Relaxed surfaces of KSc24Te27 (C2/m)

Miller indices refer to the conventional cell with roughly a = 7.2 Å, b = 12.4 Å, c = 30.9 Å, beta = 94.4°. A slab's termination, or an adsorbate's site, needn't be the most stable one. Unless it was free, the lattice is the bulk crystal's, which may come from another functional.

A (13-1) slab (3 K, 72 Sc and 81 Te atoms), relaxed in r2SCAN+rVV10:
156
Lattice="12.4749 0 0 -4.1553 30.8315 0 0 0 27.0755" pbc="T T F"
Te 4.046 12.265 7.891
Te 8.429 12.256 7.901
Te 0 12.174 7.96
K 6.238 0.722 8.12
Te 0.002 5.388 8.374
Te 4.179 5.385 8.37
Te 8.3 5.386 8.37
Te -0.118 29.129 8.767
Te 4.284 29.129 8.767
Te 8.32 29.313 8.894
Sc 6.234 13.677 9.101
Sc 10.406 13.861 9.245
Sc 2.11 10.699 9.329
Sc 10.369 10.699 9.343
Sc 2.073 13.863 9.251
Te -0.106 22.595 9.281
Te 4.269 22.591 9.283
Te 8.32 22.513 9.355
Sc 2.087 7.08 9.631
Sc 6.24 7.093 9.631
Sc 10.391 7.08 9.631
Sc 2.127 3.893 9.828
Sc 10.352 3.893 9.828
Te -0.005 15.832 9.829
Sc 6.239 3.993 9.948
Te 8.273 15.744 9.86
Te 4.209 15.769 9.851
Sc 2.126 0.116 10.081
Sc 10.351 0.117 10.081
Sc -2.086 27.735 10.285
Sc 6.251 27.735 10.286
Sc 2.083 27.9 10.256
Te 0.003 8.943 10.469
Te 4.183 8.968 10.492
Te 8.296 8.966 10.495
Sc 2.083 24.013 10.474
Sc -2.065 24.189 10.597
Sc 6.229 24.187 10.597
Te 0.002 2.14 10.773
Sc -2.052 21.028 10.755
Sc 6.217 21.025 10.755
Te 4.2 2.082 10.928
Te 8.278 2.082 10.928
Sc 2.083 17.343 11.157
Sc -2.096 17.375 11.169
Sc 6.257 17.389 11.193
Te 0.085 26.051 11.44
Te 4.08 26.05 11.441
Te 6.24 12.359 11.538
Te 8.319 26.059 11.508
Te 2.016 12.373 11.657
Te 10.463 12.386 11.664
Te 0.022 19.288 11.921
Te 4.141 19.285 11.93
Te 8.323 19.302 11.941
Te 2.129 5.631 12.088
Te 10.35 5.63 12.089
Te 6.239 5.744 12.109
Te 2.083 29.682 12.426
Sc 4.14 14.206 12.528
Sc 0.018 14.304 12.54
Te -1.971 29.46 12.532
Te 6.137 29.46 12.532
Sc 8.323 14.208 12.565
Sc 4.145 10.811 12.834
Sc 8.338 10.813 12.834
Te 2.081 22.653 12.918
Sc 0.002 7.399 13.02
Sc 4.164 7.504 13.092
Sc 8.315 7.503 13.092
Te -2.139 22.719 13.055
Te 6.304 22.718 13.055
Sc 4.296 3.984 13.278
Sc 8.181 3.984 13.278
Sc 0.002 4.065 13.258
K 0.001 0.561 13.538
Sc 4.168 0.56 13.538
Sc 8.309 0.561 13.538
Te -2.077 15.976 13.538
Te 2.104 15.999 13.546
Te 6.218 15.954 13.529
Sc 8.319 27.888 13.818
Sc 0.14 27.969 13.797
Sc 4.026 27.969 13.798
Te 2.018 9.235 14.02
Te 10.461 9.234 14.02
Sc 0.006 24.45 13.983
Sc 4.158 24.449 13.983
Sc 8.319 24.554 14.056
Te 6.241 9.3 14.157
Sc -0.016 21.14 14.241
Sc 4.177 21.142 14.241
Te 2.185 2.492 14.543
Te 10.293 2.493 14.543
Sc 8.304 17.648 14.536
Sc -0.001 17.744 14.51
Sc 4.181 17.747 14.547
Te 6.239 2.271 14.649
Te 2.083 26.208 14.966
Te -2.029 26.323 14.987
Te 6.193 26.322 14.987
Te -0.001 12.651 15.134
Te 4.181 12.668 15.146
Te 8.3 12.664 15.154
Te -2.141 19.567 15.412
Te 6.306 19.58 15.419
Te 2.082 19.593 15.537
Te 0.002 5.894 15.568
Te 4.241 5.903 15.635
Te 8.237 5.902 15.635
Sc 2.065 14.563 15.882
Sc 6.239 14.61 15.918
Sc 10.417 14.578 15.906
Te 0.044 29.871 16.148
Te 4.122 29.871 16.148
Sc 2.105 10.928 16.321
Sc 10.373 10.925 16.321
Te 8.32 29.813 16.303
Sc 2.093 7.766 16.479
Sc 10.386 7.763 16.479
Sc 6.239 7.94 16.601
Te 0.026 22.986 16.581
Te 4.138 22.985 16.584
Te 8.319 23.009 16.606
Sc 6.239 4.053 16.82
Sc 2.071 4.218 16.79
Sc 10.407 4.218 16.79
Sc 2.126 1.005 16.995
Sc 10.351 1.005 16.995
Sc 2.083 27.96 17.127
Te 8.327 16.121 17.246
Te 0.049 16.209 17.216
Te 4.112 16.183 17.224
Sc -2.03 28.06 17.248
Sc 6.195 28.06 17.248
Sc -2.07 24.873 17.444
Sc 2.081 24.86 17.445
Sc 6.235 24.872 17.445
Te 0.002 9.439 17.72
Sc -2.048 21.253 17.733
Sc 6.211 21.254 17.747
Te 4.053 9.361 17.792
Te 8.427 9.358 17.795
Sc -2.085 18.092 17.83
Sc 6.249 18.09 17.824
Sc 2.088 18.275 17.975
Te 0.001 2.64 18.181
Te 4.038 2.823 18.309
Te 8.44 2.823 18.309
Te 0.022 26.567 18.706
Te 4.143 26.567 18.705
Te 8.32 26.565 18.702
K 6.239 0.4 18.955
Te 8.321 19.779 19.116
Te -0.107 19.697 19.174
Te 4.275 19.687 19.184

A (100) slab (3 K, 72 Sc and 81 Te atoms), relaxed in r2SCAN+rVV10:
156
Lattice="12.4765 0 0 0 30.8319 0 0 0 27.0706" pbc="T T F"
Te 4.053 12.258 7.899
Te 8.424 12.258 7.899
Te 0 12.172 7.958
K 6.238 0.725 8.117
Te 0 5.389 8.371
Te 4.177 5.388 8.37
Te 8.3 5.388 8.37
Te 4.038 29.133 8.763
Te 8.439 29.133 8.763
Te 0 29.315 8.891
Sc 6.238 13.69 9.102
Sc 2.082 13.861 9.24
Sc 10.395 13.861 9.24
Sc 2.105 10.7 9.343
Sc 10.371 10.7 9.343
Te 0 22.518 9.349
Te 4.051 22.593 9.28
Te 8.426 22.593 9.28
Sc 2.083 7.082 9.63
Sc 6.238 7.094 9.63
Sc 10.393 7.082 9.63
Sc 2.125 3.895 9.826
Sc 10.352 3.895 9.826
Te 0 15.806 9.832
Te 4.197 15.773 9.85
Te 8.28 15.773 9.85
Sc 6.238 3.994 9.948
Sc 2.126 0.118 10.078
Sc 10.351 0.118 10.078
Sc 2.07 27.737 10.281
Sc 10.406 27.737 10.281
Sc 6.238 27.902 10.252
Te 0 8.945 10.473
Te 4.18 8.967 10.492
Te 8.296 8.967 10.492
Sc 6.238 24.013 10.473
Sc 2.091 24.192 10.594
Sc 10.386 24.192 10.594
Te 0 2.141 10.771
Sc 2.101 21.03 10.75
Sc 10.376 21.03 10.75
Te 4.199 2.083 10.926
Te 8.278 2.083 10.926
Sc 2.064 17.376 11.169
Sc 6.238 17.364 11.184
Sc 10.413 17.376 11.169
Te 4.241 26.052 11.437
Te 8.236 26.052 11.437
Te 6.238 12.344 11.523
Te 0 26.062 11.503
Te 2.018 12.392 11.661
Te 10.459 12.392 11.661
Te 0 19.303 11.931
Te 4.173 19.288 11.923
Te 8.303 19.288 11.923
Te 2.127 5.631 12.087
Te 10.35 5.631 12.087
Te 6.238 5.746 12.109
Te 6.238 29.684 12.423
Sc 4.177 14.206 12.528
Sc 8.299 14.206 12.528
Te 2.184 29.462 12.529
Te 10.293 29.462 12.529
Sc 0 14.311 12.582
Sc 4.137 10.812 12.833
Sc 8.339 10.812 12.833
Te 6.238 22.651 12.917
Sc 0 7.398 13.021
Sc 4.161 7.504 13.092
Sc 8.315 7.504 13.092
Te 2.015 22.721 13.051
Te 10.462 22.721 13.051
Sc 4.296 3.985 13.277
Sc 8.181 3.985 13.277
Sc 0 4.065 13.256
K 0 0.561 13.535
Sc 4.168 0.561 13.535
Sc 8.308 0.561 13.535
Te 2.129 15.977 13.535
Te 6.238 15.977 13.535
Te 10.347 15.977 13.535
Sc 0 27.889 13.814
Sc 4.296 27.97 13.794
Sc 8.181 27.97 13.794
Te 2.015 9.234 14.02
Te 10.462 9.234 14.02
Sc 4.161 24.451 13.979
Sc 8.315 24.451 13.979
Sc 0 24.557 14.05
Te 6.238 9.304 14.153
Sc 4.137 21.143 14.237
Sc 8.339 21.143 14.237
Te 2.184 2.493 14.542
Te 10.293 2.493 14.542
Sc 0 17.644 14.489
Sc 4.177 17.749 14.542
Sc 8.299 17.749 14.542
Te 6.238 2.271 14.647
Te 6.238 26.209 14.962
Te 2.127 26.324 14.983
Te 10.35 26.324 14.983
Te 0 12.652 15.14
Te 4.173 12.667 15.147
Te 8.303 12.667 15.147
Te 2.018 19.563 15.409
Te 10.459 19.563 15.409
Te 6.238 19.611 15.548
Te 0 5.893 15.568
Te 4.241 5.903 15.634
Te 8.236 5.903 15.634
Sc 2.064 14.579 15.901
Sc 6.238 14.591 15.887
Sc 10.413 14.579 15.901
Te 4.199 29.871 16.145
Te 8.278 29.871 16.145
Sc 2.101 10.925 16.32
Sc 10.376 10.925 16.32
Te 0 29.813 16.3
Sc 2.091 7.763 16.477
Sc 10.386 7.763 16.477
Sc 6.238 7.942 16.597
Te 0 23.01 16.598
Te 4.18 22.988 16.579
Te 8.296 22.988 16.579
Sc 6.238 4.053 16.818
Sc 2.07 4.218 16.789
Sc 10.406 4.218 16.789
Sc 2.126 1.005 16.993
Sc 10.351 1.005 16.993
Sc 6.238 27.961 17.123
Te 0 16.149 17.239
Te 4.197 16.182 17.221
Te 8.28 16.182 17.221
Sc 2.125 28.06 17.245
Sc 10.352 28.06 17.245
Sc 2.083 24.873 17.441
Sc 6.238 24.861 17.441
Sc 10.393 24.873 17.441
Te 0 9.437 17.721
Sc 2.105 21.254 17.728
Sc 10.371 21.254 17.728
Te 4.051 9.361 17.791
Te 8.426 9.361 17.791
Sc 2.082 18.094 17.83
Sc 10.395 18.094 17.83
Sc 6.238 18.265 17.969
Te 0 2.64 18.18
Te 4.038 2.822 18.307
Te 8.439 2.822 18.307
Te 0 26.565 18.699
Te 4.177 26.567 18.701
Te 8.3 26.567 18.701
K 6.238 0.398 18.954
Te 0 19.783 19.113
Te 4.053 19.697 19.172
Te 8.424 19.697 19.172

A (11-5) slab (3 K, 72 Sc and 81 Te atoms), relaxed in r2SCAN+rVV10:
156
Lattice="7.203 0 0 -2.3951 42.3315 0 0 0 30.0973" pbc="T T F"
Te -0.088 24.751 7.767
Sc 0.819 22.166 8.132
Te 4.766 6.209 8.357
Te 2.358 29.75 8.561
Te 6.032 20.324 8.729
Sc 1.392 27.05 8.652
Te 2.338 11.246 8.905
K 4.478 33.865 9.002
Te 0.616 34.971 8.974
Sc 3.388 8.575 9.075
Te 5.932 2.072 9.158
Sc 5.159 23.104 9.348
Te 3.677 25.659 9.446
Sc 1.028 32.187 9.364
Sc 6.872 4.727 9.623
Te 0.096 16.395 9.552
Sc 1.055 13.672 9.826
Te 2.346 40.367 9.798
Te 1.077 7.327 9.936
Sc 1.45 37.63 9.879
Sc 4.562 28.376 10.018
Sc 1.156 19.131 10.12
Te 2.591 21.766 10.183
Te -1.3 30.92 10.167
Sc 3.704 0.838 10.431
Sc 0.17 10.056 10.446
Te 5.84 12.51 10.411
Sc 1.125 24.394 10.536
Te 2.297 3.432 10.565
Te 3.727 36.472 10.92
Sc 3.553 6.073 11.005
Te 3.634 17.811 11.024
Te -0.097 27.107 11.021
Sc 5.103 15.227 11.091
Sc 4.639 39.249 11.237
Sc 1.189 29.723 11.35
Te -1.215 41.849 11.37
Te 4.869 8.738 11.476
Sc 4.869 20.488 11.46
Sc 3.539 11.349 11.722
Te 2.471 32.441 11.734
Sc -0.082 2.199 11.788
Te -1.073 23.137 11.962
Sc 1.226 35.149 11.956
Te 2.553 14.063 12.107
Sc 4.763 25.782 12.197
Te -0.114 37.88 12.161
Te 5.938 4.876 12.268
Sc 1.18 16.617 12.305
Sc 1.182 40.605 12.514
Te 3.568 28.512 12.622
Te 0.025 19.322 12.698
Sc 4.855 31.186 12.898
Te 4.766 0.923 13.049
Te 1.235 10.106 13.014
Sc 0.062 12.801 13.093
Te -1.184 33.893 13.185
Sc 3.521 3.614 13.286
Te 2.342 24.575 13.278
Sc 4.811 36.594 13.572
Te 2.387 6.305 13.718
Te 6.082 15.422 13.703
Sc 4.768 18.062 13.736
Sc 1.156 27.239 13.724
Te 3.679 39.401 13.828
Sc 3.655 8.944 14.141
Te 3.572 20.73 14.145
Te 0.008 29.943 14.08
Sc 4.82 42.055 14.16
Te 4.848 11.602 14.391
Sc 1.196 32.615 14.358
Te 1.163 2.383 14.524
Sc 4.778 23.365 14.474
Sc 3.598 14.209 14.727
Te 2.432 35.206 14.741
Sc 0.004 5.067 14.862
Te -1.259 26.041 14.881
Te 2.403 16.877 15.049
K 1.205 38.043 15.049
Te 6.065 7.713 15.217
Sc 4.802 28.688 15.236
Sc 1.208 19.545 15.371
Te -0.022 40.88 15.356
Sc 0.028 10.389 15.623
Te 3.643 31.371 15.574
Sc 3.61 1.139 15.74
Te -0.042 22.152 15.706
Sc 4.794 34.031 15.938
Te 4.798 3.811 16.017
Te 1.234 13.024 15.952
Sc 1.151 24.81 15.956
Te -1.268 36.685 16.269
Sc 3.65 6.515 16.373
Sc 0.038 15.693 16.361
Te 5.927 18.332 16.395
Te 2.419 27.449 16.38
Sc 4.803 39.492 16.525
Te 2.464 9.179 16.82
Sc 1.285 30.14 16.811
Te 3.595 42.193 16.912
Sc 4.744 20.953 17.004
Te 0.04 32.832 17.049
Te 3.571 23.648 17.084
Sc -0.049 2.568 17.199
Te 4.781 14.433 17.399
Te 1.238 5.242 17.475
Sc 1.229 35.48 17.583
Sc 3.627 17.137 17.792
Te -1.132 28.878 17.829
Sc 0.043 7.972 17.9
Te 2.525 38.206 17.936
Te 2.253 19.692 17.99
Te 5.879 10.617 18.136
Sc 1.185 40.937 18.141
Sc 4.888 31.555 18.31
Te 2.335 1.313 18.363
Sc 1.267 22.405 18.376
Sc -0.063 13.267 18.637
Te -0.063 25.017 18.622
Sc 3.617 4.031 18.748
Te 3.626 34.237 18.727
Sc 4.975 36.837 18.86
Sc -0.297 18.527 19.007
Te 4.903 6.648 19.077
Te 1.172 15.943 19.073
Sc 1.253 27.681 19.092
Te -1.316 39.614 19.177
Te 2.509 30.322 19.533
Sc 3.681 9.361 19.562
Te -1.034 21.244 19.687
Sc 4.636 23.698 19.651
Sc 1.102 32.917 19.667
Te 6.106 2.834 19.931
Te 2.215 11.989 19.915
Sc 3.65 14.623 19.977
Sc 0.244 5.379 20.08
Te 3.729 26.428 20.161
Sc 0.961 38.456 20.219
Sc 3.751 20.082 20.271
Te 0.064 35.719 20.299
Te 4.71 17.359 20.546
Sc 5.137 29.027 20.475
Sc 3.778 1.567 20.733
Te 1.129 8.095 20.651
Sc -0.353 10.65 20.75
Te -1.126 31.683 20.94
Sc 1.418 25.18 21.022
Te 1.795 41.114 21.124
K -2.067 42.221 21.095
Te 2.468 22.508 21.193
Sc 3.414 6.704 21.446
Te 5.977 13.43 21.368
Te 2.448 4.004 21.536
Te 0.04 27.545 21.74
Sc 3.987 11.589 21.966
Te 4.894 9.003 22.33

A (013) slab (3 K, 72 Sc and 81 Te atoms), relaxed in r2SCAN+rVV10 with the first 52 atoms held:
156
Lattice="7.2021 0 0 2.4037 48.4334 0 0 0 26.351" pbc="T T F"
Te 2.383 2.038 11.742
Te 4.698 39.747 11.739
Sc 3.601 42.439 11.74
Sc 3.601 47.815 11.744
Sc 1.199 4.717 11.798
Te 7.165 7.382 11.832
Sc 1.198 10.068 11.842
Te 2.412 45.136 11.759
Te 2.399 12.741 11.853
Sc 3.598 15.401 11.897
Te 4.781 18.081 11.86
Sc 3.6 20.768 11.912
Sc 3.601 36.961 11.856
Te 2.367 23.427 11.953
Sc 3.599 26.095 11.981
Te 4.79 28.814 11.975
Sc 3.6 31.486 11.969
Te 2.349 34.243 12.029
Sc 4.8 1 13.051
Te 5.984 3.688 13.097
Te 3.618 8.965 13.131
Te 8.454 41.423 13.116
Sc 7.202 44.044 13.058
Te 5.983 46.73 13.066
Sc 4.799 11.671 13.158
Te 6 14.351 13.176
Sc 7.201 17.031 13.193
Te 1.18 19.737 13.22
Te 5.95 35.712 13.235
K 7.202 38.568 13.176
Te 6.017 25.013 13.254
Sc 7.2 27.701 13.3
Te 8.421 30.406 13.285
Sc 7.203 33.091 13.293
Te 4.853 42.892 14.322
Sc 1.199 2.607 14.37
Te 2.431 5.275 14.398
Sc 1.199 7.934 14.439
Sc 3.602 45.649 14.382
Te 2.412 48.321 14.376
Te 7.219 10.621 14.491
Sc 1.2 13.301 14.454
Te 2.399 15.961 14.498
Sc 3.6 18.634 14.509
Te 4.836 21.32 14.519
Sc 3.601 40.174 14.495
Sc 3.6 23.984 14.553
Te 2.416 26.663 14.609
Sc 3.601 29.32 14.607
Te 4.79 32 14.592
Sc 3.602 34.696 14.611
Te 2.504 37.388 14.612
Te 4.038 2.687 7.592
Te 7.791 34.711 7.565
Te 6.091 40.237 7.625
Te 6.071 8.004 7.681
Te 6.368 18.71 7.721
K 3.921 33.624 7.733
Te 8.295 45.675 7.666
Te 1.059 13.297 7.78
Te 8.343 24.055 7.829
Te 6.079 29.41 7.851
Sc 7.338 42.926 8.02
Sc 5.108 5.311 8.124
Sc 6.962 37.492 8.08
Sc 7.067 48.39 8.091
Sc 7.037 16.004 8.213
Sc 7.422 21.318 8.22
Sc 7.322 10.569 8.275
Sc 7.059 26.689 8.252
Sc 7.357 31.987 8.316
Te 2.549 41.869 8.984
Te 2.525 9.515 9.082
Te 4.711 47.257 9.069
Te 7.403 4.189 9.165
Te 4.695 14.851 9.2
Te 4.677 25.581 9.215
Sc 3.792 39.219 9.195
Sc 3.45 44.671 9.207
Sc 1.09 7 9.311
Sc 3.406 12.259 9.333
Te 2.54 20.214 9.269
Te 2.498 30.9 9.3
Te 4.701 36.449 9.277
Sc 3.414 22.961 9.422
Sc 3.785 28.329 9.431
Te 8.525 38.043 10.306
Sc 7.265 40.791 10.323
Sc 4.85 3.119 10.386
Sc 4.842 8.464 10.414
Te 5.957 43.474 10.398
Sc 7.158 46.16 10.386
Te 6.027 0.427 10.473
Te 3.595 5.824 10.455
Sc 7.166 13.765 10.515
Sc 7.23 19.155 10.515
Sc 7.197 35.297 10.492
Te 5.909 11.154 10.579
Te 1.234 16.475 10.582
Te 5.946 21.865 10.555
Sc 7.172 24.506 10.566
Te 8.465 27.19 10.624
Sc 7.219 29.833 10.608
Te 5.969 32.586 10.662
Te 3.536 1.512 15.727
Te 8.435 44.549 15.69
Sc 7.185 47.302 15.743
Sc 4.828 4.195 15.785
Te 6.054 6.837 15.796
Sc 4.771 9.547 15.836
Te 3.564 12.227 15.769
Sc 4.834 14.937 15.836
Te 6.091 17.547 15.772
Sc 7.158 20.238 15.937
Te 1.204 22.878 15.896
Te 5.973 28.275 15.878
Sc 7.207 41.838 15.859
Sc 7.15 25.583 15.965
Sc 7.246 30.975 15.965
Te 8.447 33.662 15.953
Sc 7.139 36.344 16.028
Te 5.879 39.092 16.045
Sc 1.013 0.373 16.92
Sc 1.385 5.74 16.929
Sc 1.392 16.442 17.018
Sc 3.709 21.701 17.04
Te 7.323 3.121 17.136
Te 2.259 8.488 17.082
Sc 3.752 32.464 17.144
Te 2.501 40.686 17.074
Te 4.704 46.236 17.051
Te 7.305 13.85 17.151
Te 4.597 24.512 17.186
Sc 3.411 37.917 17.156
Te 2.274 19.187 17.269
Te 2.491 29.879 17.282
Te 4.653 35.266 17.367
Sc 7.047 45.148 18.036
Sc 4.942 2.013 18.099
Sc 4.579 7.384 18.131
Sc 4.963 12.698 18.138
Sc 4.679 18.133 18.076
Sc 6.893 23.391 18.227
Sc 7.337 28.745 18.26
Sc 7.066 34.209 18.331
Sc 7.442 39.643 18.271
Te 3.658 4.647 18.522
Te 8.326 47.725 18.5
Te 5.633 9.992 18.63
Te 3.739 15.405 18.571
K 3.281 43.512 18.618
Te 5.929 20.698 18.67
Te 6.109 31.461 18.685
Te 8.313 36.898 18.726
Te 7.962 26.014 18.759
Te 6.613 42.424 18.787

A (115) slab (3 K, 72 Sc and 81 Te atoms), relaxed in r2SCAN+rVV10 with the first 66 atoms held:
156
Lattice="7.203 0 0 -2.4044 45.2952 0 0 0 29.1249" pbc="T T F"
Sc 1.199 18.439 11.997
Sc 4.8 43.934 12.013
Te 0.018 15.758 12.207
Te -1.212 41.22 12.167
Sc 1.2 13.08 12.327
Sc 4.801 38.55 12.316
Te 2.405 10.429 12.523
Sc 4.801 33.078 12.522
Te 3.548 35.801 12.537
Te -1.304 30.29 12.568
Sc 3.6 7.759 12.693
Sc 4.801 27.604 12.723
Te 4.785 5.057 12.879
Te 3.612 24.912 12.902
Sc 4.802 22.236 13.043
Te 5.986 19.584 13.196
Te 0.014 45.088 13.223
Sc 4.804 16.911 13.409
Sc 1.2 42.406 13.424
Te 3.565 14.254 13.597
Te 2.421 39.704 13.565
Sc 1.198 37.026 13.73
Sc 4.801 11.577 13.76
Te -0.052 34.405 13.826
Te 6.004 8.903 13.933
K 1.2 31.551 13.933
Te 2.452 28.697 14.039
Sc 0.003 6.23 14.105
Sc 1.202 26.076 14.135
Te 1.239 3.553 14.269
Te -0.021 23.398 14.301
Sc 1.2 20.696 14.442
Sc 0.001 0.896 14.457
Te 2.385 18.014 14.643
Te 3.616 43.518 14.67
Sc 4.8 40.866 14.823
Te 0.019 12.75 14.986
Te -1.212 38.19 14.964
Sc 4.802 35.498 15.142
Sc 1.204 10.048 15.173
Te 2.399 7.378 15.342
Te -1.149 27.301 15.329
Sc 4.802 30.024 15.344
Te 3.704 32.812 15.298
Sc 3.604 4.727 15.538
Sc 4.802 24.552 15.55
Te 4.786 2.049 15.658
Te 3.611 21.882 15.699
Sc 4.802 19.169 15.853
Sc 1.201 44.663 15.869
Te 6.035 16.509 16.036
Te -0.033 42.012 16.062
Sc 4.801 13.858 16.23
Sc 1.2 39.352 16.246
Te 3.621 11.176 16.44
Te 2.391 36.639 16.4
Sc 1.2 33.969 16.548
Sc 4.803 8.498 16.56
Te 6.008 5.848 16.756
Te 2.298 25.708 16.801
Sc 1.2 28.497 16.755
Te -0.052 31.219 16.77
Sc 0 3.178 16.925
Sc 1.2 23.023 16.956
Te 1.185 0.476 17.112
Te 0.011 20.33 17.135
Te 2.478 45.274 7.67
Te 1.819 35.023 8.108
Te 0.024 40.237 8.071
Sc 3.979 2.535 8.19
K 5.143 36.174 8.188
Sc 0.987 42.925 8.375
Te 0.084 29.545 8.488
Sc 1.372 37.762 8.717
Sc 0.955 32.3 8.792
Te 5.991 4.316 8.881
Te 2.293 24.129 8.851
Sc 1.337 26.892 9.041
Te 0.408 18.698 9.147
Sc 6.854 1.515 9.339
Te -1.292 44.261 9.274
Sc 1.061 21.45 9.439
Te 2.465 13.435 9.531
Te 3.688 38.96 9.624
Sc -2.204 41.519 9.592
Sc 1.493 16.135 9.826
Te 4.729 8.2 9.922
Te 3.747 28.009 9.942
Te -1.302 33.437 9.914
Sc 4.995 30.666 9.998
Sc 3.763 10.926 10.187
Te 2.22 2.789 10.272
Sc 3.659 5.437 10.328
Te 5.909 22.64 10.342
Sc 4.648 25.227 10.327
Sc 3.651 0.148 10.465
Te 2.466 42.714 10.736
Te 3.793 17.311 10.769
Sc 1.188 40.085 10.864
Te 6.146 11.997 10.988
Te 2.527 31.898 11.041
Sc 4.723 14.52 11.074
Sc 1.2 34.645 11.07
Te -0.051 37.347 11.076
Sc 1.261 29.161 11.214
Te 1.183 6.661 11.351
Sc -0.154 9.293 11.403
Te -0.048 26.49 11.446
Sc -0.062 3.979 11.603
Sc 1.154 23.808 11.595
Te 2.429 21.115 11.84
Te 5.868 1.305 11.943
Sc 1.25 17.652 17.366
Te 3.567 40.53 17.418
Te 2.462 15.018 17.533
Sc 1.176 12.317 17.728
Sc 4.75 37.817 17.695
Te -0.034 9.642 17.804
Sc 4.689 32.482 17.856
Te -1.183 35.094 17.891
Sc 1.245 6.944 18.027
Te 3.735 29.686 17.954
Te 2.491 4.33 18.12
Te 5.898 24.112 18.24
Sc 4.643 21.532 18.257
Sc 3.566 1.641 18.386
Te 2.465 44.312 18.481
Sc 5 16.182 18.593
Te 3.746 18.809 18.647
Sc 1.162 41.628 18.754
Te 5.867 13.446 18.899
Sc 1.32 36.337 18.971
Te -0.07 38.952 18.98
Sc 1.447 30.762 19.061
Sc 1.013 25.251 19.21
Sc 4.987 5.502 19.293
Te 3.708 8.104 19.285
Te 2.349 33.492 19.302
Sc 1.365 19.965 19.553
K 4.459 26.924 19.612
Sc 0.134 0.258 19.655
Te 5.881 2.766 19.713
Te 0.6 28.034 19.732
Te 2.335 22.712 19.759
Sc 0.979 14.614 19.89
Te -1.318 42.8 19.933
Sc 4.488 40.18 20.046
Te 0.07 17.369 20.123
Sc 1.366 9.315 20.198
Te 3.557 37.491 20.311
Sc 1.077 3.899 20.45
Te 2.035 12.039 20.543
Te 0.127 6.641 20.784
Sc 0.986 44.005 20.866
Te 2.348 1.388 21.186
Te 2.377 41.586 21.4
